Relaxed point defects in Ca3Si2As4 (P21/c)

Each is one defect in a periodic cell, named by the atoms that it adds and removes. Nearby atoms may have rearranged, and its site needn't be the most stable one. Unless it was free, the lattice is the bulk crystal's, which may come from another functional.

Si in place of one Ca atom (As48Ca35Si25, charge -1, atomic moments summing to 0.4 μB), loosely relaxed in r2SCAN:
108
Lattice="-9.8957 0 6.6795 2.0565 0 13.2883 0 17.6821 0" pbc="T T T"
As -0.576 5.356 1.518
As -0.645 1.184 1.618
As -0.651 10.044 1.71
As -0.712 14.191 1.793
Si -2.447 4.589 2.799
Ca 0.453 16.585 3.331
Ca -3.054 1.014 3.354
Ca -3.109 9.921 3.409
Ca -3.363 14.42 3.418
Si -3.479 6.55 3.527
Si -0.155 13.092 3.856
As -1.884 3.474 4.845
As -5.252 5.527 4.813
As -1.949 7.631 4.934
As -5.552 1.074 5.026
As -5.646 9.935 4.992
As -2.031 12.313 5.107
As -1.975 16.482 5.05
As -5.922 14.361 5.178
Si -3.751 4.245 6.126
Si -0.482 15.32 6.468
Si -7.669 15.351 6.504
Ca -0.795 1.043 6.573
Ca -8.065 1.056 6.62
Ca -7.816 5.592 6.577
Ca -0.529 5.586 6.559
Ca -0.863 9.917 6.629
Ca -4.353 7.801 6.676
Ca -8.136 9.924 6.669
Ca -4.406 16.59 6.746
Ca -4.659 12.106 6.776
Si -4.782 2.285 6.86
Si -8.716 13.406 7.236
Si -1.548 13.378 7.215
As -6.557 3.312 8.143
As 0.73 3.299 8.128
As -3.184 5.354 8.174
As -3.257 1.205 8.27
As -6.848 7.748 8.341
As 0.436 7.744 8.321
As 0.304 16.575 8.296
As -3.262 10.021 8.378
As -6.902 16.543 8.399
As 0.056 12.137 8.494
As -3.56 14.223 8.537
As -7.215 12.184 8.568
Si -5.055 4.597 9.458
Si -9.001 11.147 9.786
Si -1.741 11.144 9.771
Ca -1.831 3.248 9.89
Ca -9.131 3.251 9.912
Ca -9.384 7.785 9.918
Ca -2.096 7.782 9.903
Ca -2.196 16.582 9.93
Ca -5.666 1.076 10.007
Ca 1.549 9.929 10.036
Si -5.752 14.853 10.024
Ca -5.737 9.941 10.062
Ca 1.294 14.418 10.053
Si -6.087 6.557 10.188
Si 1.199 6.55 10.166
Si -2.846 13.075 10.49
As -4.489 3.488 11.507
As -7.859 5.532 11.475
As -0.574 5.53 11.453
As -0.876 1.074 11.645
As -4.562 7.64 11.595
As -8.273 9.921 11.64
As -0.984 9.934 11.621
As -8.162 1.095 11.668
As -4.62 16.495 11.672
As -4.709 12.368 11.771
As -1.298 14.349 11.785
As -8.581 14.403 11.846
Si -6.364 4.243 12.79
Si 0.92 4.235 12.763
Si -3.065 15.351 13.071
Ca -3.409 1.071 13.217
Ca -3.141 5.593 13.219
Ca -6.969 7.81 13.33
Ca 0.315 7.815 13.306
Ca -3.486 9.931 13.271
Ca -7.313 12.119 13.363
Ca -0.014 12.095 13.378
Ca -7.081 16.56 13.356
Ca 0.237 16.585 13.37
Si -7.397 2.281 13.516
Si -0.112 2.272 13.49
Si -4.103 13.401 13.813
As -1.886 3.293 14.778
As -5.795 5.353 14.836
As -5.875 1.173 14.908
As -2.322 16.579 14.913
As -2.181 7.751 14.974
As -5.879 10.05 15.024
As -2.58 12.155 15.149
As -5.956 14.191 15.116
Si -7.666 4.588 16.118
Si -4.35 11.131 16.433
Ca -4.457 3.233 16.542
Ca -4.714 7.79 16.552
Ca -4.79 16.606 16.616
Ca -8.278 1.007 16.659
Si -5.389 13.087 17.165
As -7.106 3.467 18.163
As -7.172 7.641 18.25
As -7.161 16.47 18.412
As -7.255 12.331 18.454

As in place of one Ca atom (As49Ca35Si24, charge +1), loosely relaxed in r2SCAN:
108
Lattice="-9.8957 0 6.6795 2.0565 0 13.2883 0 17.6821 0" pbc="T T T"
As -0.555 5.373 1.512
As -0.65 1.198 1.602
As -0.656 10.037 1.723
As -0.746 14.182 1.818
Si -2.433 4.606 2.798
Ca -3.054 1.037 3.345
Ca 0.491 7.799 3.254
Ca 0.433 16.615 3.302
Ca -3.13 9.931 3.403
Ca -3.388 14.428 3.425
Si -3.482 6.561 3.517
Si -0.169 13.065 3.861
As -1.883 3.487 4.84
As -5.254 5.543 4.813
As -1.949 7.645 4.93
As -5.552 1.088 5.002
As -5.659 9.921 4.995
As -1.973 16.476 5.048
As -2.05 12.305 5.143
As -5.963 14.367 5.187
Si -3.756 4.242 6.115
Si -7.738 15.386 6.472
Si -0.449 15.384 6.452
Ca -8.089 1.048 6.582
Ca -0.803 1.06 6.566
Ca -7.812 5.601 6.558
Ca -0.557 5.58 6.568
Ca -4.327 7.792 6.636
Ca -0.831 9.872 6.596
Ca -8.185 9.959 6.615
Ca -4.44 16.608 6.735
Si -4.789 2.283 6.839
Ca -4.732 12.094 6.768
Si -8.768 13.429 7.21
Si -1.498 13.432 7.183
As -6.569 3.31 8.124
As 0.734 3.317 8.119
As -3.198 5.356 8.169
As -3.27 1.211 8.262
As 0.424 7.751 8.32
As -6.971 16.592 8.314
As 0.313 16.593 8.289
As -3.34 9.999 8.424
As -6.732 7.89 8.463
As -7.254 12.141 8.5
As -0.023 12.099 8.477
As -3.364 14.189 8.465
Si -5.042 4.534 9.431
Si -8.994 11.138 9.775
Si -1.783 11.128 9.814
Ca -9.134 3.233 9.9
Ca -1.825 3.246 9.878
Ca -2.069 7.745 9.882
Ca -5.67 1.038 10.003
As -5.579 9.567 10.009
Ca 1.53 9.927 10.043
Ca 1.263 14.423 10.035
Ca -2.179 16.624 9.956
Ca -6.017 14.414 10.072
Si -6.149 6.417 10.196
Si 1.198 6.558 10.17
Si -2.817 13.09 10.525
As -0.577 5.537 11.448
As -4.473 3.523 11.516
As -7.901 5.508 11.495
As -4.648 7.716 11.469
As -0.877 1.094 11.644
As -8.128 9.905 11.559
As -1.017 9.905 11.632
As -8.16 1.091 11.669
As -4.584 16.479 11.696
As -4.68 12.31 11.794
As -1.293 14.364 11.819
As -8.576 14.362 11.853
Si -6.368 4.231 12.792
Si 0.929 4.251 12.758
Si -3.059 15.39 13.107
Ca -3.408 1.054 13.228
Ca -3.101 5.585 13.247
Ca -7.012 7.821 13.348
Ca 0.315 7.806 13.316
Ca -3.499 9.946 13.304
Ca -7.284 12.088 13.379
Ca -0.03 12.091 13.383
Ca -7.043 16.605 13.394
Ca 0.238 16.604 13.366
Si -7.401 2.274 13.519
Si -0.108 2.291 13.483
Si -4.098 13.434 13.835
As -1.874 3.321 14.771
As -5.789 5.371 14.811
As -5.871 1.202 14.922
As -2.293 16.591 14.948
As -2.188 7.769 14.965
As -5.897 10.038 15.033
As -5.975 14.189 15.117
As -2.597 12.153 15.16
Si -7.664 4.608 16.104
Si -4.369 11.132 16.441
Ca -4.447 3.25 16.534
Ca -4.72 7.783 16.551
Ca -4.791 16.615 16.61
Ca -8.277 1.041 16.663
Si -5.411 13.088 17.165
As -7.091 3.505 18.155
As -7.174 7.656 18.256
As -7.202 16.473 18.345
As -7.296 12.343 18.432

As in place of one Ca atom (As49Ca35Si24, charge -1), relaxed in r2SCAN:
108
Lattice="-9.8957 0 6.6795 2.0565 0 13.2883 0 17.6821 0" pbc="T T T"
As -0.536 5.363 1.525
As -0.645 1.195 1.622
As -0.64 10.041 1.71
As -0.851 14.239 1.825
Si -2.416 4.593 2.811
Ca 0.404 16.617 3.315
Ca -3.053 1.035 3.367
Ca -3.13 9.918 3.389
Ca -3.444 14.418 3.448
Si -3.465 6.552 3.503
Si -0.223 13.084 3.846
As -5.232 5.52 4.797
As -1.866 3.483 4.864
As -1.913 7.623 4.895
As -5.555 1.088 5.023
As -5.663 9.922 4.955
As -2.088 12.314 5.137
As -2.001 16.478 5.065
As -5.997 14.363 5.223
Si -3.744 4.243 6.136
Ca -0.777 9.885 6.523
Si -7.783 15.414 6.465
Si -0.478 15.37 6.464
Ca -8.092 1.071 6.596
Ca -0.811 1.056 6.586
Ca -7.763 5.61 6.557
Ca -0.521 5.596 6.58
Ca -4.304 7.787 6.589
Ca -8.065 9.967 6.719
Ca -4.462 16.597 6.752
Si -4.791 2.289 6.864
Ca -4.851 11.996 6.88
Si -1.53 13.41 7.179
Si -8.881 13.512 7.215
As 0.725 3.306 8.138
As -6.555 3.322 8.153
As -3.185 5.354 8.184
As -3.111 9.977 8.243
As -3.275 1.195 8.275
As 0.438 7.75 8.346
As -7 16.602 8.319
As 0.295 16.581 8.301
As -6.629 7.77 8.424
As -0.015 12.121 8.478
As -7.365 12.293 8.496
As -3.393 14.161 8.473
As -5.462 9.841 9.025
Si -5.037 4.564 9.491
Si -1.736 11.118 9.83
Si -9.011 11.161 9.801
Ca -9.115 3.244 9.921
Ca -1.843 3.249 9.898
Ca -9.323 7.828 9.935
Ca -2.123 7.752 9.94
Ca -5.685 1.029 10.01
Ca 1.266 14.417 10.045
Ca -2.195 16.609 9.962
Ca 1.546 9.913 10.068
Ca -6.032 14.434 10.094
Si 1.213 6.549 10.182
Si -6.005 6.503 10.328
Si -2.833 13.069 10.533
As -4.496 3.416 11.524
As -7.857 5.513 11.492
As -0.558 5.523 11.466
As -8.223 9.935 11.597
As -8.177 1.079 11.684
As -0.878 1.092 11.655
As -4.496 7.503 11.72
As -1.001 9.912 11.66
As -4.589 16.491 11.707
As -4.703 12.349 11.807
As -8.61 14.371 11.847
As -1.302 14.364 11.819
Si -6.354 4.229 12.803
Si 0.941 4.243 12.774
Si -3.062 15.402 13.12
Ca -3.415 1.062 13.233
Ca -3.593 9.908 13.173
Ca -3.107 5.518 13.255
Ca -6.961 7.831 13.293
Ca 0.327 7.796 13.334
Ca -7.298 12.077 13.355
Ca -0.048 12.088 13.4
Ca -7.061 16.597 13.403
Ca 0.225 16.611 13.377
Si -7.404 2.28 13.526
Si -0.104 2.286 13.5
Si -4.112 13.456 13.828
As -1.861 3.283 14.81
As -5.804 5.358 14.835
As -5.878 1.187 14.926
As -2.186 7.748 14.962
As -5.917 10.05 15.03
As -2.306 16.607 14.963
As -2.614 12.148 15.129
As -5.987 14.197 15.125
Si -7.657 4.588 16.124
Si -4.373 11.135 16.415
Ca -4.456 3.242 16.538
Ca -4.727 7.789 16.525
Ca -4.807 16.615 16.622
Ca -8.285 1.05 16.662
Si -5.424 13.083 17.176
As -7.082 3.489 18.177
As -7.158 7.65 18.276
As -7.225 16.519 18.332
As -7.304 12.335 18.451

As in place of one Ca atom (As49Ca35Si24, charge -3), relaxed in r2SCAN:
108
Lattice="-9.8957 0 6.6795 2.0565 0 13.2883 0 17.6821 0" pbc="T T T"
As -0.664 1.203 1.632
As -0.595 5.345 1.551
As -0.655 10.062 1.74
As -0.805 14.253 1.81
Si -2.473 4.585 2.819
Ca 0.495 7.788 3.283
Ca 0.421 16.62 3.315
Ca -3.068 1.038 3.376
Ca -3.141 9.912 3.417
Ca -3.408 14.403 3.445
Si -3.497 6.555 3.537
Si -0.183 13.088 3.828
As -5.271 5.537 4.826
As -1.908 3.483 4.879
As -5.558 1.089 5.037
As -2.011 7.638 4.979
As -5.663 9.969 4.966
As -2.028 12.309 5.13
As -1.985 16.479 5.065
As -5.971 14.366 5.217
Si -3.781 4.267 6.159
Ca -7.836 5.508 6.527
Ca -0.67 9.905 6.496
Si -7.766 15.391 6.473
Si -0.456 15.359 6.457
Ca -8.088 1.072 6.62
Ca -0.812 1.062 6.588
Ca -0.565 5.608 6.591
Ca -4.479 7.881 6.78
Ca -8.025 9.888 6.793
Ca -4.446 16.592 6.753
Si -4.8 2.293 6.883
Ca -4.787 12.013 6.923
Si -1.475 13.382 7.179
Si -8.834 13.462 7.218
As 0.698 3.306 8.139
As -6.58 3.282 8.166
As -3.236 5.381 8.205
As -2.867 10.191 8.168
As -3.268 1.195 8.281
As -7.042 7.516 8.327
As -6.981 16.583 8.327
As 0.308 16.586 8.294
As 0.421 7.748 8.355
As -7.297 12.229 8.489
As 0.16 12.212 8.459
As -3.32 14.205 8.475
As -5.058 9.818 8.969
Si -5.114 4.608 9.497
Si -8.969 11.15 9.805
Si -1.554 11.219 9.817
Ca -9.137 3.269 9.929
Ca -1.88 3.277 9.906
Ca -2.233 7.906 9.873
Ca -5.685 1.029 10.014
Ca -2.178 16.619 9.973
Ca -5.981 14.392 10.077
Ca 1.318 14.441 10.06
Si 1.19 6.549 10.183
Si -6.148 6.566 10.229
Si -2.765 13.095 10.528
As -4.529 3.436 11.52
As -7.903 5.512 11.524
As -0.594 5.547 11.469
As -8.151 9.931 11.578
As -8.177 1.094 11.688
As -0.903 1.102 11.66
As -4.564 7.478 11.677
As -0.969 9.942 11.664
As -4.584 16.49 11.709
As -4.637 12.321 11.778
As -8.571 14.385 11.829
As -1.266 14.402 11.837
Si -6.368 4.264 12.816
Si 0.886 4.25 12.787
Ca -3.583 9.878 13.146
Si -3.044 15.412 13.125
Ca -3.435 1.071 13.242
Ca -3.133 5.541 13.229
Ca -6.968 7.813 13.294
Ca 0.337 7.809 13.34
Ca -7.228 12.092 13.332
Ca -0.021 12.098 13.407
Ca -7.057 16.602 13.394
Ca 0.226 16.616 13.38
Si -7.41 2.302 13.532
Si -0.142 2.289 13.515
Si -4.085 13.456 13.818
As -1.921 3.271 14.819
As -5.895 1.191 14.938
As -5.821 5.366 14.864
As -2.188 7.744 14.969
As -5.893 10.053 15.016
As -2.297 16.616 14.974
As -2.589 12.149 15.122
As -5.953 14.228 15.12
Si -7.685 4.58 16.139
Si -4.355 11.143 16.406
Ca -4.477 3.251 16.558
Ca -4.717 7.806 16.552
Ca -4.795 16.618 16.633
Ca -8.31 1.035 16.66
Ca -8.321 9.905 16.742
Si -5.406 13.091 17.164
As -7.161 3.425 18.175
As -7.168 7.631 18.265
As -7.273 12.319 18.443
As -7.205 16.53 18.356

As in place of one Ca atom (As49Ca35Si24, charge -2, atomic moments summing to 0.4 μB), loosely relaxed in r2SCAN:
108
Lattice="-9.8957 0 6.6795 2.0565 0 13.2883 0 17.6821 0" pbc="T T T"
As -0.553 5.366 1.547
As -0.648 1.2 1.628
As -0.638 10.054 1.717
As -0.836 14.25 1.819
Si -2.438 4.591 2.816
Ca 0.414 16.621 3.316
Ca -3.055 1.041 3.372
Ca -3.127 9.919 3.392
Ca -3.428 14.415 3.444
Si -3.476 6.555 3.521
Si -0.211 13.089 3.841
As -5.247 5.531 4.816
As -1.884 3.485 4.874
As -1.936 7.634 4.921
As -5.657 9.945 4.948
As -5.551 1.091 5.027
As -2.072 12.318 5.139
As -1.99 16.48 5.068
As -5.981 14.366 5.22
Si -3.757 4.255 6.152
Ca -0.766 9.896 6.539
Si -7.774 15.408 6.467
Si -0.46 15.371 6.462
Ca -8.086 1.077 6.604
Ca -0.809 1.063 6.59
Ca -7.784 5.597 6.56
Ca -0.535 5.602 6.583
Ca -4.35 7.826 6.641
Ca -8.043 9.948 6.737
Ca -4.451 16.598 6.753
Si -4.797 2.292 6.876
Ca -4.825 11.996 6.888
Si -1.501 13.407 7.181
Si -8.861 13.497 7.22
As 0.715 3.31 8.146
As -6.569 3.319 8.16
As -3.201 5.371 8.2
As -3.269 1.199 8.281
As 0.442 7.751 8.349
As -3.063 10.03 8.25
As -6.989 16.598 8.32
As 0.308 16.587 8.3
As -6.763 7.69 8.394
As 0.049 12.156 8.477
As -7.34 12.272 8.503
As -3.361 14.175 8.471
As -5.41 9.808 8.942
Si -5.064 4.579 9.497
Si -1.674 11.144 9.828
Si -8.998 11.159 9.811
Ca -9.121 3.261 9.926
Ca -1.856 3.264 9.905
Ca -9.339 7.812 9.937
Ca -2.135 7.786 9.933
Ca -5.683 1.037 10.012
Ca -2.184 16.614 9.967
Ca 1.558 9.918 10.066
Ca -6.007 14.422 10.087
Ca 1.287 14.423 10.052
Si 1.208 6.555 10.189
Si -6.055 6.523 10.302
Si -2.808 13.073 10.53
As -4.508 3.423 11.53
As -7.873 5.517 11.512
As -0.566 5.534 11.476
As -8.228 9.937 11.61
As -8.175 1.089 11.689
As -0.884 1.101 11.658
As -4.51 7.509 11.695
As -0.979 9.926 11.669
As -4.584 16.495 11.708
As -4.683 12.336 11.792
As -8.591 14.378 11.837
As -1.284 14.375 11.821
Si -6.36 4.242 12.817
Si 0.928 4.251 12.791
Si -3.051 15.406 13.119
Ca -3.419 1.069 13.24
Ca -3.12 5.531 13.248
Ca -3.583 9.9 13.168
Ca -6.957 7.836 13.29
Ca 0.333 7.804 13.343
Ca -7.28 12.083 13.348
Ca -0.029 12.096 13.399
Ca -7.054 16.603 13.4
Ca 0.228 16.615 13.376
Si -7.406 2.287 13.537
Si -0.116 2.29 13.51
Si -4.101 13.456 13.817
As -1.888 3.281 14.816
As -5.881 1.191 14.937
As -5.81 5.367 14.852
As -2.186 7.744 14.968
As -5.907 10.057 15.024
As -2.299 16.613 14.965
As -2.597 12.154 15.118
As -5.972 14.212 15.119
Si -7.666 4.59 16.136
Si -4.358 11.143 16.402
Ca -4.723 7.799 16.536
Ca -4.459 3.253 16.551
Ca -4.799 16.617 16.626
Ca -8.29 1.055 16.668
Si -5.409 13.09 17.165
As -7.103 3.477 18.185
As -7.16 7.653 18.275
As -7.214 16.526 18.34
As -7.279 12.332 18.449

As in place of one Si atom (As97Ca72Si47, charge +1), relaxed in r2SCAN:
216
Lattice="9.3392 0 13.2647 0 17.6821 0 -17.1784 0 6.703" pbc="T T T"
As -0.576 5.352 1.517
As -0.652 1.203 1.604
As -4.238 7.745 1.688
As -0.661 10.051 1.713
As -0.734 14.206 1.758
As -4.64 12.14 1.855
Si -2.444 4.589 2.8
Si 0.929 11.032 3.064
Si -6.414 11.128 3.145
Ca 0.773 3.251 3.236
Ca 0.5 7.731 3.243
Ca -3.057 1.053 3.35
Ca -6.515 3.248 3.263
Ca -6.775 7.767 3.273
Ca -6.846 16.631 3.326
Ca 0.446 16.665 3.294
Ca -3.136 9.888 3.406
Ca -3.421 14.427 3.426
Si -3.482 6.541 3.533
As -0.16 13.038 3.838
Si -7.451 13.083 3.876
As -1.878 3.481 4.846
As -5.249 5.53 4.822
As 2.03 5.537 4.8
As -9.163 3.485 4.872
As -1.955 7.636 4.935
As -12.833 1.085 5.041
As -5.546 1.083 5.016
As 1.737 1.086 4.996
As -9.237 7.64 4.961
As -5.647 9.937 4.994
As 1.625 9.944 4.96
As -1.963 16.464 5.032
As -9.247 16.479 5.069
As -9.319 12.325 5.16
As -2.074 12.282 5.175
As -13.237 14.369 5.207
As -5.956 14.372 5.189
As 1.344 14.38 5.189
Si -3.75 4.24 6.128
Si 3.533 4.245 6.102
Si -11.034 4.243 6.151
Si -15 15.394 6.49
Si -7.725 15.393 6.476
Si -0.459 15.389 6.453
Ca -15.364 1.072 6.617
Ca -8.082 1.068 6.597
Ca -0.802 1.066 6.57
Ca -15.097 5.588 6.61
Ca -7.819 5.587 6.589
Ca -0.54 5.58 6.57
Ca -0.862 9.849 6.649
Ca -15.423 9.872 6.64
Ca -11.643 7.784 6.701
Ca -4.364 7.78 6.681
Ca 2.933 7.771 6.668
Ca -8.15 9.884 6.654
Ca 2.617 12.083 6.745
Ca -4.429 16.611 6.738
Ca 2.881 16.65 6.74
Si 2.493 2.294 6.839
Ca -11.956 12.091 6.756
Ca -4.76 12.094 6.793
Ca -11.706 16.614 6.758
Si -12.071 2.287 6.882
Si -4.786 2.285 6.859
Si -16.036 13.427 7.188
Si -8.76 13.437 7.206
Si -1.472 13.421 7.206
As -6.554 3.303 8.146
As 0.724 3.302 8.127
As 4.022 1.211 8.248
As -13.841 3.306 8.171
As -3.186 5.35 8.174
As -10.471 5.352 8.198
As 4.096 5.35 8.15
As -10.545 1.197 8.288
As -3.26 1.193 8.262
As 0.434 7.744 8.323
As -6.855 7.752 8.343
As -14.246 16.585 8.339
As -6.96 16.589 8.318
As 0.326 16.577 8.285
As -14.144 7.76 8.371
As -10.553 10.038 8.393
As -3.268 10.048 8.362
As 4.013 10.03 8.354
As 3.94 14.2 8.438
As -7.271 12.149 8.524
As 0.034 12.133 8.488
As -14.553 12.16 8.539
As -10.633 14.192 8.487
As -3.344 14.189 8.464
Si 2.226 4.59 9.433
Si -12.341 4.595 9.476
Si -5.057 4.593 9.455
Si -9.036 11.127 9.807
Si -1.742 11.126 9.782
Si 5.539 11.127 9.754
Ca -9.121 3.25 9.913
Ca -1.845 3.248 9.895
Ca 5.444 3.26 9.867
Ca -9.385 7.765 9.923
Ca -2.104 7.763 9.903
Ca 5.179 7.761 9.877
Ca 5.114 16.637 9.936
Ca -12.946 1.055 10.029
Ca -5.666 1.051 10.008
Ca 1.613 1.055 9.993
Ca 1.553 9.901 10.05
Ca -9.455 16.633 9.982
Ca -2.172 16.63 9.962
Ca -12.985 9.899 10.092
Ca -5.736 9.905 10.068
Ca -13.256 14.438 10.092
Ca -6.004 14.433 10.086
Ca 1.286 14.425 10.057
Si -6.093 6.549 10.185
Si 1.191 6.543 10.17
Si -13.378 6.55 10.21
Si -10.065 13.086 10.536
Si -2.778 13.081 10.515
Si 4.503 13.084 10.486
As 6.703 5.534 11.43
As -11.777 3.489 11.524
As -4.492 3.486 11.502
As 2.791 3.483 11.479
As -7.861 5.533 11.474
As -0.579 5.529 11.454
As -0.879 1.084 11.649
As 6.399 1.1 11.619
As -11.853 7.638 11.618
As -4.566 7.641 11.587
As 2.717 7.636 11.571
As -8.271 9.926 11.645
As -0.984 9.923 11.621
As 6.297 9.919 11.594
As -8.163 1.087 11.671
As -11.865 16.483 11.73
As -4.576 16.481 11.701
As 2.707 16.479 11.676
As -11.939 12.328 11.815
As -4.651 12.323 11.789
As 2.635 12.322 11.767
As -8.568 14.375 11.842
As -1.28 14.372 11.817
As 6.004 14.381 11.792
Si 8.204 4.245 12.733
Si -6.364 4.244 12.782
Si 0.92 4.24 12.762
Si -10.334 15.393 13.132
Si -3.05 15.391 13.106
Si 4.23 15.389 13.082
Ca -3.412 1.069 13.231
Ca 3.865 1.069 13.206
Ca -10.426 5.585 13.24
Ca -3.148 5.588 13.221
Ca 4.129 5.582 13.198
Ca -10.691 1.075 13.252
Ca -6.97 7.784 13.333
Ca 0.309 7.781 13.316
Ca 7.586 7.773 13.276
Ca -10.759 9.887 13.312
Ca -3.478 9.886 13.286
Ca 3.803 9.882 13.263
Ca 7.242 12.083 13.326
Ca 7.504 16.65 13.324
Ca -7.302 12.089 13.4
Ca -0.02 12.086 13.379
Ca -7.039 16.616 13.392
Ca 0.243 16.611 13.37
Si -7.4 2.288 13.514
Si -0.117 2.285 13.493
Si 7.16 2.296 13.467
Si -4.086 13.434 13.835
Si 3.197 13.432 13.813
Si -11.367 13.436 13.862
As -9.169 3.306 14.803
As -1.884 3.304 14.78
As 5.394 3.304 14.759
As -5.799 5.352 14.83
As 1.485 5.35 14.809
As -5.875 1.2 14.92
As 1.408 1.195 14.898
As -2.29 16.59 14.949
As 4.994 16.588 14.925
As -9.468 7.746 14.996
As -2.184 7.75 14.978
As -5.885 10.035 15.029
As 1.404 10.036 15.006
As -9.575 16.597 14.972
As -2.588 12.145 15.143
As -5.959 14.194 15.113
As 1.329 14.191 15.094
As -9.871 12.144 15.168
Si -7.669 4.593 16.109
Si -0.387 4.593 16.089
Si -4.357 11.127 16.427
Ca -4.451 3.25 16.546
Ca -0.998 1.05 16.64
Ca -4.716 7.765 16.553
Ca -4.786 16.631 16.61
Ca -8.277 1.057 16.659
Ca -8.352 9.899 16.709
Ca -1.059 9.907 16.693
Ca -8.611 14.433 16.721
Ca -1.325 14.43 16.702
Si -8.708 6.547 16.839
Si -1.423 6.549 16.82
Si -5.393 13.084 17.154
As -3.193 5.534 18.109
As -7.104 3.488 18.158
As -7.185 7.638 18.248
As -3.593 9.932 18.275
As -7.268 12.314 18.429
As -7.198 16.478 18.362
